Relaxed structures from a DFT study of the ligand transfer O* + CCl4 → O-CCl3* + Cl*, which hands Cl to a top Zr atom (originally bonded to 6 O) on bare monoclinic ZrO2(-111)

They can include metastable forms and reference structures, such as a clean host or a free molecule. Learned potentials proposed many of the starting structures, and made any amorphous part.

A slab (CCl4O72Zr36), relaxed in r2SCAN+rVV10 with the first 36 atoms held:
113
Lattice="11.9703 0 0 -4.9808 11.1149 0 0 0 25" pbc="T T F"
O 8.003 3.232 6
O 2.352 6.937 6
O -3.298 10.642 6
O 10.682 0.442 6.446
O 5.031 4.147 6.446
O -0.619 7.852 6.446
O 4.436 0.532 6.537
O -1.214 4.237 6.537
O 5.106 7.942 6.537
O 8.232 0.659 6.927
Zr 9.528 2.347 6.899
O 2.582 4.364 6.927
Zr 3.877 6.052 6.899
O -3.069 8.069 6.927
Zr -1.773 9.757 6.899
O 1.8 2.027 7.142
O 8.12 5.732 7.142
O 2.47 9.437 7.142
Zr 3.832 2.599 7.155
Zr -1.819 6.304 7.155
Zr 4.501 10.009 7.155
Zr 6.307 0.128 7.431
Zr 0.589 0.353 7.428
Zr 0.657 3.833 7.431
Zr 6.909 4.058 7.428
Zr 6.976 7.538 7.431
Zr 1.258 7.763 7.428
O 5.876 2.143 7.948
O 0.226 5.848 7.948
O 6.546 9.553 7.948
O -0.562 2.257 8.149
O 5.758 5.962 8.149
O 0.108 9.667 8.149
O 8.593 3.098 8.498
O 2.943 6.803 8.498
O -2.708 10.508 8.498
O 3.776 2.961 9.139
O -1.876 6.665 9.136
O 4.446 10.365 9.139
O 6.695 0.215 9.51
O 1.044 3.919 9.511
O 7.362 7.626 9.51
O 0.243 0.303 9.738
O 6.561 4.008 9.738
O 0.911 7.713 9.738
Zr 5.54 2.069 10.049
Zr 6.211 9.476 10.05
Zr -0.109 5.775 10.054
O 4.248 0.474 10.19
O -1.4 4.175 10.199
O 4.919 7.883 10.204
Zr -0.277 2.291 10.288
Zr 6.044 5.997 10.288
Zr 0.392 9.701 10.288
Zr 8.618 3.609 10.516
Zr 2.965 7.308 10.521
Zr -2.682 11.021 10.516
O 9.739 1.72 10.601
O 4.094 5.426 10.608
O -1.558 9.135 10.613
Zr 8.45 0.127 10.755
Zr 2.797 3.835 10.76
Zr -2.848 7.535 10.758
O 1.782 1.895 11.073
O 8.099 5.597 11.072
O 2.45 9.298 11.072
O 7.296 1.978 11.297
O 1.65 5.683 11.297
O -4.003 9.39 11.299
O 4.562 2.937 11.672
O -1.105 6.637 11.658
O 5.236 10.353 11.671
O -0.257 2.792 12.309
O 6.078 6.521 12.306
O 0.429 10.251 12.3
O 8.907 3.637 12.653
O 3.265 7.34 12.668
O -2.394 11.057 12.657
O 8.118 0.054 12.857
O 2.463 3.768 12.866
O -3.178 7.469 12.868
Zr 1.435 1.847 13.377
Zr 7.688 2.066 13.376
Zr 7.755 5.547 13.375
Zr 2.031 5.778 13.394
Zr 2.104 9.253 13.363
Zr -3.615 9.485 13.377
O 0.875 7.589 13.543
O 0.224 0.173 13.666
Zr 4.516 3.304 13.651
O 6.546 3.874 13.652
Zr -1.148 7.003 13.656
Zr 5.179 10.714 13.652
O 0.09 5.245 13.841
O 5.77 1.541 13.913
Zr -1.19 3.557 13.902
Zr 5.144 7.265 13.903
O 6.433 8.955 13.895
Zr -0.514 10.973 13.901
O 9.552 1.663 14.281
O 3.943 5.358 14.266
O -1.752 9.095 14.293
O 3.312 1.757 14.362
O -2.35 5.445 14.357
O 3.979 9.166 14.359
O 0.34 2.672 14.805
O 6.664 6.373 14.806
O 0.997 10.053 14.8
Cl 2.07 5.938 16.347
Cl -0.402 7.53 16.469
C 0.522 6.22 17.249
Cl -0.406 4.733 17.284
Cl 0.94 6.725 18.883

A slab (CCl4O72Zr36), relaxed in r2SCAN+rVV10 with the first 36 atoms held:
113
Lattice="11.9703 0 0 -4.9808 11.1149 0 0 0 25" pbc="T T F"
O 8.003 3.232 6
O 2.352 6.937 6
O -3.298 10.642 6
O 10.682 0.442 6.446
O 5.031 4.147 6.446
O -0.619 7.852 6.446
O 4.436 0.532 6.537
O -1.214 4.237 6.537
O 5.106 7.942 6.537
O 8.232 0.659 6.927
Zr 9.528 2.347 6.899
O 2.582 4.364 6.927
Zr 3.877 6.052 6.899
O -3.069 8.069 6.927
Zr -1.773 9.757 6.899
O 1.8 2.027 7.142
O 8.12 5.732 7.142
O 2.47 9.437 7.142
Zr 3.832 2.599 7.155
Zr -1.819 6.304 7.155
Zr 4.501 10.009 7.155
Zr 6.307 0.128 7.431
Zr 0.589 0.353 7.428
Zr 0.657 3.833 7.431
Zr 6.909 4.058 7.428
Zr 6.976 7.538 7.431
Zr 1.258 7.763 7.428
O 5.876 2.143 7.948
O 0.226 5.848 7.948
O 6.546 9.553 7.948
O -0.562 2.257 8.149
O 5.758 5.962 8.149
O 0.108 9.667 8.149
O 8.593 3.098 8.498
O 2.943 6.803 8.498
O -2.708 10.508 8.498
O 3.772 2.947 9.138
O -1.877 6.651 9.14
O 4.441 10.361 9.139
O 6.693 0.215 9.514
O 1.04 3.92 9.511
O 7.361 7.622 9.511
O 0.24 0.302 9.737
O 6.561 4.005 9.736
O 0.91 7.709 9.736
Zr 6.211 9.477 10.047
Zr 5.543 2.068 10.051
Zr -0.11 5.771 10.051
O 4.257 0.47 10.227
O -1.4 4.176 10.218
O 4.923 7.88 10.215
Zr -0.278 2.289 10.294
Zr 6.041 5.992 10.289
Zr 0.392 9.694 10.291
Zr 8.616 3.603 10.521
Zr 2.966 7.311 10.517
Zr -2.684 11.015 10.516
O 9.739 1.721 10.604
O 4.084 5.428 10.592
O -1.568 9.128 10.587
Zr 8.446 0.124 10.763
Zr 2.796 3.831 10.757
Zr -2.852 7.533 10.757
O 1.781 1.888 11.07
O 8.097 5.591 11.072
O 2.449 9.298 11.071
O 7.301 1.981 11.305
O 1.645 5.683 11.3
O -4.005 9.387 11.295
O 4.567 2.967 11.655
O -1.078 6.659 11.669
O 5.233 10.352 11.662
O -0.244 2.798 12.315
O 6.053 6.468 12.321
O 0.391 10.135 12.321
O 8.886 3.647 12.678
O 3.243 7.344 12.66
O -2.398 11.045 12.656
O 8.092 0.033 12.861
O 2.466 3.751 12.86
O -3.192 7.453 12.853
Zr 1.429 1.834 13.383
Zr 7.691 2.054 13.392
Zr 7.745 5.534 13.381
Zr 2.033 5.767 13.383
Zr 2.102 9.241 13.387
Zr -3.617 9.465 13.377
Zr 4.507 3.285 13.641
Zr 5.184 10.695 13.641
O 0.234 0.151 13.684
O 6.54 3.847 13.711
Zr -1.141 7.005 13.653
O 0.897 7.571 13.718
O 5.724 1.508 13.759
Zr -1.186 3.543 13.918
O 0.103 5.233 13.872
Zr 5.128 7.243 13.917
O 6.431 8.923 13.872
Zr -0.531 10.956 13.894
O 9.639 1.615 14.143
O 3.897 5.367 14.281
O -1.754 9.062 14.282
O 3.307 1.746 14.372
O -2.344 5.476 14.369
O 3.976 9.149 14.37
O 0.343 2.664 14.816
O 6.656 6.361 14.816
O 1.016 10.115 14.82
Cl 7.48 0.999 16.308
Cl 8.918 3.554 16.485
Cl 10.235 1.066 17.242
C 8.701 1.928 17.232
Cl 8.118 2.153 18.879

A slab (CCl4O72Zr36), relaxed in r2SCAN+rVV10 with the first 36 atoms held:
113
Lattice="11.9703 0 0 -4.9808 11.1149 0 0 0 25" pbc="T T F"
O 8.003 3.232 6
O 2.352 6.937 6
O -3.298 10.642 6
O 10.682 0.442 6.446
O 5.031 4.147 6.446
O -0.619 7.852 6.446
O 4.436 0.532 6.537
O -1.214 4.237 6.537
O 5.106 7.942 6.537
O 8.232 0.659 6.927
Zr 9.528 2.347 6.899
O 2.582 4.364 6.927
Zr 3.877 6.052 6.899
O -3.069 8.069 6.927
Zr -1.773 9.757 6.899
O 1.8 2.027 7.142
O 8.12 5.732 7.142
O 2.47 9.437 7.142
Zr 3.832 2.599 7.155
Zr -1.819 6.304 7.155
Zr 4.501 10.009 7.155
Zr 6.307 0.128 7.431
Zr 0.589 0.353 7.428
Zr 0.657 3.833 7.431
Zr 6.909 4.058 7.428
Zr 6.976 7.538 7.431
Zr 1.258 7.763 7.428
O 5.876 2.143 7.948
O 0.226 5.848 7.948
O 6.546 9.553 7.948
O -0.562 2.257 8.149
O 5.758 5.962 8.149
O 0.108 9.667 8.149
O 8.593 3.098 8.498
O 2.943 6.803 8.498
O -2.708 10.508 8.498
O 3.777 2.959 9.136
O -1.875 6.661 9.138
O 4.445 10.368 9.138
O 6.695 0.216 9.511
O 1.041 3.921 9.511
O 7.364 7.625 9.51
O 0.24 0.304 9.738
O 6.562 4.007 9.74
O 0.911 7.714 9.736
Zr 5.543 2.067 10.05
Zr -0.109 5.774 10.049
Zr 6.211 9.479 10.048
O 4.251 0.471 10.193
O -1.401 4.178 10.207
O 4.918 7.883 10.193
Zr -0.279 2.293 10.296
Zr 6.043 5.996 10.289
Zr 0.392 9.702 10.289
Zr 8.618 3.605 10.523
Zr 2.968 7.316 10.517
Zr -2.682 11.02 10.515
O 9.738 1.722 10.606
O 4.094 5.425 10.613
O -1.559 9.133 10.606
Zr 8.448 0.127 10.758
Zr 2.798 3.831 10.752
Zr -2.851 7.539 10.755
O 1.779 1.893 11.066
O 8.102 5.595 11.072
O 2.447 9.301 11.071
O 7.298 1.98 11.304
O 1.647 5.686 11.295
O -4.003 9.391 11.294
O 4.551 2.922 11.663
O -1.083 6.651 11.666
O 5.232 10.349 11.666
O -0.254 2.801 12.318
O 6.078 6.538 12.301
O 0.421 10.227 12.31
O 8.912 3.644 12.677
O 3.256 7.348 12.657
O -2.391 11.054 12.654
O 8.106 0.052 12.856
O 2.465 3.76 12.853
O -3.184 7.469 12.853
Zr 1.442 1.838 13.366
Zr 7.695 2.064 13.386
Zr 7.758 5.552 13.367
Zr 2.038 5.772 13.375
Zr 2.107 9.254 13.378
Zr -3.612 9.48 13.374
Zr 4.507 3.307 13.64
O 6.52 3.887 13.577
Zr -1.137 7.014 13.647
Zr 5.183 10.714 13.647
O 0.228 0.167 13.655
O 0.895 7.579 13.657
O 5.776 1.553 13.93
Zr -1.181 3.56 13.931
O 0.114 5.243 13.897
Zr 5.139 7.265 13.904
O 6.44 8.948 13.903
Zr -0.51 10.97 13.911
O 9.585 1.629 14.238
O 3.905 5.366 14.271
O -2.337 5.479 14.346
O -1.743 9.079 14.276
O 3.316 1.75 14.354
O 3.982 9.163 14.359
O 0.372 2.663 14.809
O 6.656 6.362 14.802
O 1.009 10.074 14.808
Cl 7.632 3.578 16.421
Cl -1.464 3.403 16.861
C 8.96 3.993 17.543
Cl 9.016 5.737 17.745
Cl 8.687 3.2 19.094

A slab (CCl4O72Zr36), relaxed in r2SCAN+rVV10 with the first 36 atoms held:
113
Lattice="11.9703 0 0 -4.9808 11.1149 0 0 0 25" pbc="T T F"
O 8.003 3.232 6
O 2.352 6.937 6
O -3.298 10.642 6
O 10.682 0.442 6.446
O 5.031 4.147 6.446
O -0.619 7.852 6.446
O 4.436 0.532 6.537
O -1.214 4.237 6.537
O 5.106 7.942 6.537
O 8.232 0.659 6.927
Zr 9.528 2.347 6.899
O 2.582 4.364 6.927
Zr 3.877 6.052 6.899
O -3.069 8.069 6.927
Zr -1.773 9.757 6.899
O 1.8 2.027 7.142
O 8.12 5.732 7.142
O 2.47 9.437 7.142
Zr 3.832 2.599 7.155
Zr -1.819 6.304 7.155
Zr 4.501 10.009 7.155
Zr 6.307 0.128 7.431
Zr 0.589 0.353 7.428
Zr 0.657 3.833 7.431
Zr 6.909 4.058 7.428
Zr 6.976 7.538 7.431
Zr 1.258 7.763 7.428
O 5.876 2.143 7.948
O 0.226 5.848 7.948
O 6.546 9.553 7.948
O -0.562 2.257 8.149
O 5.758 5.962 8.149
O 0.108 9.667 8.149
O 8.593 3.098 8.498
O 2.943 6.803 8.498
O -2.708 10.508 8.498
O 3.776 2.975 9.125
O -1.876 6.648 9.138
O 4.444 10.381 9.143
O 6.701 0.208 9.512
O 1.037 3.919 9.517
O 7.364 7.631 9.507
O 0.245 0.314 9.738
O 6.554 4.008 9.735
O 0.923 7.721 9.737
Zr 6.202 9.486 10.046
Zr 5.554 2.065 10.054
Zr -0.105 5.775 10.051
O 4.258 0.461 10.171
O 4.912 7.889 10.178
Zr -0.295 2.307 10.328
O -1.391 4.176 10.26
Zr 6.057 6.002 10.297
Zr 0.399 9.704 10.288
Zr 8.59 3.598 10.518
Zr 2.97 7.324 10.524
Zr -2.671 10.993 10.471
O 9.742 1.73 10.601
O 4.11 5.433 10.642
O -1.562 9.133 10.58
Zr 2.809 3.859 10.732
Zr 8.442 0.147 10.785
Zr -2.86 7.533 10.757
O 1.79 1.883 11.058
O 8.115 5.593 11.058
O 2.461 9.313 11.091
O 7.306 1.979 11.291
O 1.651 5.693 11.303
O -3.998 9.4 11.293
O 4.472 2.857 11.627
O -1.061 6.697 11.648
O 5.248 10.369 11.673
O 6.131 6.657 12.272
O 0.423 10.2 12.318
O -0.222 2.732 12.412
O -2.359 11.063 12.605
O 8.962 3.637 12.664
O 3.231 7.356 12.662
O 8.114 0.088 12.899
O 2.463 3.747 12.854
O -3.177 7.475 12.851
Zr 1.585 1.74 13.189
O 6.453 3.937 13.151
Zr 7.72 5.549 13.396
Zr 2.032 5.751 13.409
Zr 2.129 9.253 13.382
Zr -3.593 9.475 13.374
Zr 7.692 2.098 13.482
Zr 4.535 3.344 13.586
Zr -1.117 7.02 13.623
Zr 5.23 10.734 13.648
O 0.314 0.206 13.706
O 0.918 7.55 13.745
O 0.075 5.166 13.778
O 5.766 1.594 13.892
Zr -1.349 3.601 13.9
Zr 5.136 7.295 13.867
O 6.483 8.977 13.934
Zr -0.481 10.972 13.924
O 9.772 1.608 14.154
O 3.998 5.385 14.152
O 3.309 1.728 14.323
O -2.321 5.519 14.288
O -1.721 9.105 14.253
O 4.007 9.171 14.335
O 6.614 6.348 14.792
O 1.039 10.102 14.81
O 0.539 2.682 14.951
Cl 7.937 3.373 15.663
C 0.742 3.119 16.131
Cl 2.037 4.479 16.182
Cl -0.833 3.884 16.724
Cl 1.272 1.899 17.316

A slab (CCl4O72Zr36), relaxed in r2SCAN+rVV10 with the first 36 atoms held:
113
Lattice="11.9703 0 0 -4.9808 11.1149 0 0 0 25" pbc="T T F"
O 8.003 3.232 6
O 2.352 6.937 6
O -3.298 10.642 6
O 10.682 0.442 6.446
O 5.031 4.147 6.446
O -0.619 7.852 6.446
O 4.436 0.532 6.537
O -1.214 4.237 6.537
O 5.106 7.942 6.537
O 8.232 0.659 6.927
Zr 9.528 2.347 6.899
O 2.582 4.364 6.927
Zr 3.877 6.052 6.899
O -3.069 8.069 6.927
Zr -1.773 9.757 6.899
O 1.8 2.027 7.142
O 8.12 5.732 7.142
O 2.47 9.437 7.142
Zr 3.832 2.599 7.155
Zr -1.819 6.304 7.155
Zr 4.501 10.009 7.155
Zr 6.307 0.128 7.431
Zr 0.589 0.353 7.428
Zr 0.657 3.833 7.431
Zr 6.909 4.058 7.428
Zr 6.976 7.538 7.431
Zr 1.258 7.763 7.428
O 5.876 2.143 7.948
O 0.226 5.848 7.948
O 6.546 9.553 7.948
O -0.562 2.257 8.149
O 5.758 5.962 8.149
O 0.108 9.667 8.149
O 8.593 3.098 8.498
O 2.943 6.803 8.498
O -2.708 10.508 8.498
O 3.776 2.975 9.125
O -1.876 6.648 9.138
O 4.444 10.381 9.143
O 6.701 0.208 9.512
O 1.038 3.919 9.517
O 7.364 7.631 9.507
O 0.245 0.314 9.738
O 6.554 4.008 9.735
O 0.923 7.721 9.737
Zr 6.202 9.486 10.046
Zr 5.553 2.065 10.054
Zr -0.105 5.776 10.051
O 4.258 0.461 10.171
O 4.912 7.889 10.178
Zr -0.295 2.307 10.329
O -1.391 4.176 10.26
Zr 6.057 6.002 10.297
Zr 0.398 9.704 10.288
Zr 8.591 3.598 10.518
Zr 2.97 7.324 10.524
Zr -2.671 10.993 10.471
O 9.742 1.73 10.601
O 4.11 5.433 10.642
O -1.562 9.133 10.58
Zr 2.809 3.858 10.732
Zr 8.442 0.147 10.785
Zr -2.86 7.533 10.757
O 1.79 1.883 11.058
O 8.115 5.593 11.058
O 2.461 9.313 11.09
O 7.306 1.979 11.291
O 1.652 5.693 11.304
O -3.998 9.4 11.293
O 4.472 2.857 11.627
O -1.061 6.697 11.648
O 5.248 10.369 11.673
O 6.131 6.657 12.272
O 0.423 10.2 12.318
O -0.223 2.732 12.412
O -2.359 11.063 12.605
O 8.963 3.637 12.664
O 3.231 7.356 12.662
O 8.113 0.088 12.899
O 2.463 3.747 12.854
O -3.177 7.475 12.851
Zr 1.585 1.74 13.189
O 6.453 3.937 13.151
Zr 7.72 5.549 13.396
Zr 2.032 5.751 13.409
Zr 2.129 9.253 13.382
Zr -3.593 9.475 13.374
Zr 7.692 2.097 13.482
Zr 4.536 3.344 13.585
Zr -1.117 7.021 13.623
Zr 5.23 10.734 13.648
O 0.314 0.206 13.706
O 0.918 7.55 13.745
O 0.074 5.165 13.777
O 5.766 1.594 13.893
Zr -1.349 3.601 13.9
Zr 5.136 7.295 13.867
O 6.483 8.977 13.933
Zr -0.481 10.972 13.924
O 9.772 1.608 14.154
O 3.999 5.385 14.152
O 3.309 1.728 14.323
O -2.321 5.519 14.288
O -1.721 9.105 14.253
O 4.007 9.171 14.335
O 6.614 6.348 14.792
O 1.04 10.102 14.811
O 0.539 2.682 14.951
Cl 7.938 3.374 15.662
C 0.742 3.12 16.131
Cl 2.036 4.481 16.18
Cl -0.833 3.884 16.725
Cl 1.274 1.901 17.315

A slab (CCl4O72Zr36), relaxed in r2SCAN+rVV10 with the first 36 atoms held:
113
Lattice="11.9703 0 0 -4.9808 11.1149 0 0 0 25" pbc="T T F"
O 8.003 3.232 6
O 2.352 6.937 6
O -3.298 10.642 6
O 10.682 0.442 6.446
O 5.031 4.147 6.446
O -0.619 7.852 6.446
O 4.436 0.532 6.537
O -1.214 4.237 6.537
O 5.106 7.942 6.537
O 8.232 0.659 6.927
Zr 9.528 2.347 6.899
O 2.582 4.364 6.927
Zr 3.877 6.052 6.899
O -3.069 8.069 6.927
Zr -1.773 9.757 6.899
O 1.8 2.027 7.142
O 8.12 5.732 7.142
O 2.47 9.437 7.142
Zr 3.832 2.599 7.155
Zr -1.819 6.304 7.155
Zr 4.501 10.009 7.155
Zr 6.307 0.128 7.431
Zr 0.589 0.353 7.428
Zr 0.657 3.833 7.431
Zr 6.909 4.058 7.428
Zr 6.976 7.538 7.431
Zr 1.258 7.763 7.428
O 5.876 2.143 7.948
O 0.226 5.848 7.948
O 6.546 9.553 7.948
O -0.562 2.257 8.149
O 5.758 5.962 8.149
O 0.108 9.667 8.149
O 8.593 3.098 8.498
O 2.943 6.803 8.498
O -2.708 10.508 8.498
O 3.776 2.975 9.125
O -1.876 6.648 9.138
O 4.444 10.381 9.143
O 6.701 0.208 9.512
O 1.038 3.919 9.517
O 7.364 7.631 9.507
O 0.245 0.314 9.738
O 6.554 4.008 9.735
O 0.923 7.721 9.737
Zr 6.202 9.486 10.046
Zr 5.554 2.065 10.054
Zr -0.105 5.775 10.051
O 4.258 0.461 10.171
O 4.912 7.889 10.178
Zr -0.295 2.307 10.328
O -1.391 4.176 10.26
Zr 6.057 6.002 10.297
Zr 0.399 9.704 10.288
Zr 8.591 3.597 10.518
Zr 2.97 7.324 10.524
Zr -2.671 10.993 10.471
O 9.742 1.73 10.601
O 4.11 5.433 10.642
O -1.562 9.133 10.581
Zr 2.809 3.859 10.732
Zr 8.442 0.147 10.785
Zr -2.86 7.533 10.757
O 1.79 1.883 11.058
O 8.115 5.593 11.059
O 2.461 9.313 11.091
O 7.306 1.979 11.291
O 1.652 5.693 11.304
O -3.998 9.4 11.293
O 4.472 2.857 11.627
O -1.061 6.697 11.648
O 5.248 10.369 11.673
O 6.131 6.657 12.272
O 0.423 10.2 12.318
O -0.222 2.732 12.411
O -2.359 11.063 12.605
O 8.963 3.636 12.664
O 3.231 7.356 12.662
O 8.114 0.088 12.899
O 2.463 3.747 12.854
O -3.177 7.475 12.851
Zr 1.585 1.74 13.189
O 6.453 3.937 13.151
Zr 7.72 5.549 13.396
Zr 2.032 5.751 13.409
Zr 2.129 9.253 13.382
Zr -3.593 9.475 13.374
Zr 7.692 2.098 13.482
Zr 4.535 3.344 13.585
Zr -1.117 7.02 13.623
Zr 5.23 10.734 13.648
O 0.314 0.206 13.705
O 0.918 7.55 13.745
O 0.075 5.166 13.778
O 5.766 1.594 13.892
Zr -1.348 3.601 13.9
Zr 5.136 7.296 13.867
O 6.483 8.977 13.934
Zr -0.481 10.972 13.924
O 9.772 1.608 14.154
O 3.998 5.385 14.152
O 3.309 1.728 14.323
O -2.321 5.519 14.288
O -1.721 9.105 14.253
O 4.007 9.171 14.335
O 6.614 6.348 14.792
O 1.039 10.102 14.811
O 0.539 2.682 14.95
Cl 7.938 3.373 15.663
C 0.743 3.117 16.131
Cl 2.036 4.479 16.182
Cl -0.832 3.879 16.726
Cl 1.276 1.895 17.312
